Relaxed structures: Ccce AuSn4(001) on R-3m Sb2Te3(0001)

3 cells of AuSn4(001) on 7 of Sb2Te3(0001), with [310] along [41-50]; the film is strained by +0.1% and −4.0% in the plane and +2.2% along its normal. The learned potential PET-MAD placed the film on the substrate, for up to three pairs of terminations. DFT then relaxed up to 6 Å on each side of the interface, with the rest of the substrate held and the rest of the film rigid, and the same atoms of each slab alone.

The interface (12 Au, 42 Sb, 48 Sn and 63 Te atoms), relaxed in r2SCAN+rVV10:
165
Lattice="-2.141 11.1251 0 -8.5641 -7.4168 0 0 0 56" pbc="T T F"
Te -6.418 -3.708 6.548
Te -8.559 0 6.548
Te -4.277 0 6.548
Te -10.7 3.709 6.548
Te -6.418 3.709 6.548
Te -2.136 3.709 6.548
Te -4.277 7.417 6.548
Sb -8.56 -2.469 8.239
Sb -4.278 -2.469 8.239
Sb -6.419 1.239 8.239
Sb -2.137 1.239 8.239
Sb -8.56 4.948 8.239
Sb -4.278 4.948 8.239
Sb -2.137 8.656 8.239
Te -8.562 -4.942 10.211
Te -6.421 -1.234 10.211
Te -2.139 -1.234 10.211
Te -8.562 2.474 10.211
Te -4.28 2.474 10.211
Te -6.421 6.183 10.211
Te -2.139 6.183 10.211
Sb -6.423 -3.708 12.179
Sb -8.564 0 12.179
Sb -4.282 0 12.179
Sb 0 0 12.179
Sb -6.423 3.708 12.179
Sb -2.141 3.708 12.179
Sb -4.282 7.417 12.179
Te -8.564 -2.472 13.88
Te -4.282 -2.472 13.88
Te -6.423 1.236 13.88
Te -2.141 1.236 13.88
Te -8.564 4.944 13.88
Te -4.282 4.944 13.88
Te -2.141 8.653 13.88
Te -8.564 -4.945 16.909
Te -6.423 -1.236 16.909
Te -2.141 -1.236 16.909
Te -8.564 2.472 16.909
Te -4.282 2.472 16.909
Te -6.423 6.181 16.909
Te -2.141 6.181 16.909
Sb -6.423 -3.708 18.61
Sb -8.564 0 18.61
Sb -4.282 0 18.61
Sb 0 0 18.61
Sb -6.423 3.708 18.61
Sb -2.141 3.708 18.61
Sb -4.282 7.417 18.61
Te -8.564 -2.472 20.584
Te -4.282 -2.472 20.584
Te -6.423 1.236 20.584
Te -2.141 1.236 20.584
Te -8.564 4.944 20.584
Te -4.282 4.944 20.584
Te -2.141 8.653 20.584
Sb -8.564 -4.945 22.558
Sb -6.423 -1.236 22.558
Sb -2.141 -1.236 22.558
Sb -8.564 2.472 22.558
Sb -4.282 2.472 22.558
Sb -6.423 6.181 22.558
Sb -2.141 6.181 22.558
Te -6.423 -3.708 24.259
Te -8.564 0 24.259
Te -4.282 0 24.259
Te 0 0 24.259
Te -6.423 3.708 24.259
Te -2.141 3.708 24.259
Te -4.282 7.417 24.259
Te -8.564 -2.472 27.288
Te -4.282 -2.472 27.288
Te -6.423 1.236 27.288
Te -2.141 1.236 27.288
Te -8.564 4.944 27.288
Te -4.282 4.944 27.288
Te -2.141 8.653 27.288
Sb -8.564 -4.945 28.989
Sb -6.423 -1.236 28.989
Sb -2.141 -1.236 28.989
Sb -8.564 2.472 28.989
Sb -4.282 2.472 28.989
Sb -6.423 6.181 28.989
Sb -2.141 6.181 28.989
Te -6.43 -3.7 30.945
Te -8.558 0.011 31.001
Te -4.305 -0.007 30.958
Te -6.415 3.719 30.953
Te -2.131 3.713 30.967
Te -4.264 7.41 30.99
Te -2.143 11.113 30.97
Sb -8.57 -2.45 32.92
Sb -2.136 1.192 32.902
Sb -8.552 4.92 32.851
Sb -4.293 -2.446 32.973
Sb -6.425 1.232 32.983
Sb -4.262 4.986 32.953
Sb -2.15 8.644 32.985
Te -8.583 -4.988 34.591
Te -6.417 -1.23 34.697
Te -2.162 -1.231 34.68
Te -8.555 2.516 34.664
Te -4.247 2.461 34.687
Te -6.431 6.187 34.668
Te -2.138 6.173 34.699
Sn -6.558 -3.726 37.216
Sn -8.079 0.559 37.291
Sn -2.608 8.348 37.377
Sn -5.473 2.137 37.507
Sn -5.371 7.021 37.517
Sn -0.595 2.08 37.691
Au -7.439 -1.657 38.742
Au -0.865 -0.425 38.701
Au -5.297 4.567 38.686
Sn -3.495 0.489 39.068
Sn -2.713 3.655 39.154
Sn -7.892 5.352 39.313
Sn -4.729 -2.275 39.447
Sn -8.954 2.536 39.442
Sn -1.533 6.418 39.476
Sn -7.806 -3.508 40.729
Sn -7.02 0.175 40.745
Sn -5.686 2.733 40.743
Sn -3.527 8.877 40.688
Sn -0.595 1.362 40.821
Sn -4.86 6.321 40.764
Au -3.154 2.037 41.632
Au -5.265 -4.164 41.707
Au -9.573 0.794 41.73
Sn -9.197 -1.861 42.814
Sn -5.616 -1.506 42.815
Sn -2.774 -0.625 42.814
Sn -9.898 3.438 42.815
Sn -7.056 4.32 42.814
Sn -3.475 4.674 42.815
Sn -7.057 -4.337 43.943
Sn -7.757 0.963 43.948
Sn -4.916 1.843 43.943
Sn -1.333 2.199 43.948
Sn -5.616 7.144 43.948
Sn -2.775 8.024 43.943
Au -7.405 -1.685 45.053
Au -0.982 -0.449 45.053
Au -5.264 4.495 45.053
Sn -4.882 -2.336 46.08
Sn -3.507 0.209 46.073
Sn -9.165 2.609 46.08
Sn -2.741 3.845 46.08
Sn -7.789 5.153 46.073
Sn -1.366 6.389 46.073
Sn -7.892 -3.383 47.389
Sn -6.908 0.006 47.394
Sn -0.485 1.242 47.394
Sn -5.751 2.798 47.389
Sn -4.767 6.187 47.394
Sn -3.61 8.978 47.389
Au -5.259 -4.16 48.117
Au -9.541 0.785 48.117
Au -3.118 2.021 48.117
Sn -5.751 -1.82 49.457
Sn -9.044 -1.56 49.457
Sn -2.621 -0.324 49.457
Sn -10.033 3.124 49.457
Sn -3.61 4.361 49.457
Sn -6.903 4.621 49.457

The strained slab of Ccce AuSn4(001) alone (12 Au and 48 Sn atoms), relaxed in r2SCAN+rVV10:
60
Lattice="-2.141 11.1251 0 -8.5641 -7.4168 0 0 0 25.6" pbc="T T F"
Sn -6.675 -3.88 6.693
Sn -8.133 0.556 6.704
Sn -5.705 6.911 6.821
Sn -2.684 8.302 6.808
Sn -0.838 1.981 7
Sn -5.407 2.107 6.977
Au -7.41 -1.669 8.102
Au -0.925 -0.474 8.137
Au -5.328 4.549 8.136
Sn -3.555 0.429 8.642
Sn -2.703 3.65 8.668
Sn -9.005 2.47 8.841
Sn -7.957 5.313 8.818
Sn -4.731 -2.381 8.903
Sn -1.527 6.46 8.884
Sn -7.786 -3.493 10.137
Sn -3.519 8.846 10.15
Sn -7.06 0.121 10.166
Sn -0.607 1.384 10.188
Sn -5.68 2.66 10.163
Sn -4.903 6.329 10.172
Au -3.147 2.016 11.139
Au -5.285 -4.17 11.2
Au -9.571 0.783 11.203
Sn -9.214 -1.873 12.272
Sn -5.633 -1.518 12.273
Sn -2.791 -0.637 12.272
Sn -9.915 3.426 12.273
Sn -7.073 4.308 12.272
Sn -3.492 4.662 12.273
Sn -7.074 -4.349 13.401
Sn -7.773 0.951 13.405
Sn -4.933 1.832 13.401
Sn -1.35 2.188 13.405
Sn -5.633 7.132 13.405
Sn -2.792 8.012 13.401
Au -7.422 -1.697 14.51
Au -0.999 -0.461 14.51
Au -5.281 4.483 14.51
Sn -4.899 -2.348 15.537
Sn -3.524 0.197 15.531
Sn -9.181 2.597 15.537
Sn -2.758 3.833 15.537
Sn -7.806 5.141 15.531
Sn -1.383 6.378 15.531
Sn -7.909 -3.395 16.847
Sn -5.768 2.786 16.847
Sn -3.627 8.966 16.847
Sn -6.925 -0.006 16.852
Sn -0.502 1.23 16.852
Sn -4.784 6.175 16.852
Au -5.276 -4.172 17.574
Au -9.557 0.773 17.574
Au -3.134 2.009 17.574
Sn -5.768 -1.832 18.915
Sn -9.061 -1.572 18.915
Sn -2.638 -0.336 18.915
Sn -10.05 3.113 18.915
Sn -3.627 4.349 18.915
Sn -6.92 4.609 18.915
